Relaxed point defects in NiBe (Pm-3m)

Each is one defect in a periodic cell, named by the atoms that it adds and removes. Nearby atoms may have rearranged, and its site needn't be the most stable one. Unless it was free, the lattice is the bulk crystal's, which may come from another functional.

One interstitial H atom (Be8HNi8), relaxed in r2SCAN with the lattice free:
17
Lattice="5.0793 -0.0001 0 5.0793 5.5086 -0.0001 5.0793 0 5.0793" pbc="T T T"
Ni 5.149 5.507 0.007
Ni 7.671 5.507 0.007
Be 3.87 1.396 1.269
Be 6.41 1.562 1.269
Be 6.41 3.943 1.269
Be 8.949 4.109 1.269
H 6.41 5.507 1.269
Ni 7.671 5.507 2.53
Ni 10.228 5.507 2.53
Ni 5.115 2.752 2.564
Ni 7.705 2.752 2.564
Be 8.949 1.333 3.808
Be 6.41 1.396 3.808
Be 11.489 4.109 3.808
Be 8.949 4.172 3.808
Ni 7.705 2.753 5.053
Ni 10.194 2.752 5.053
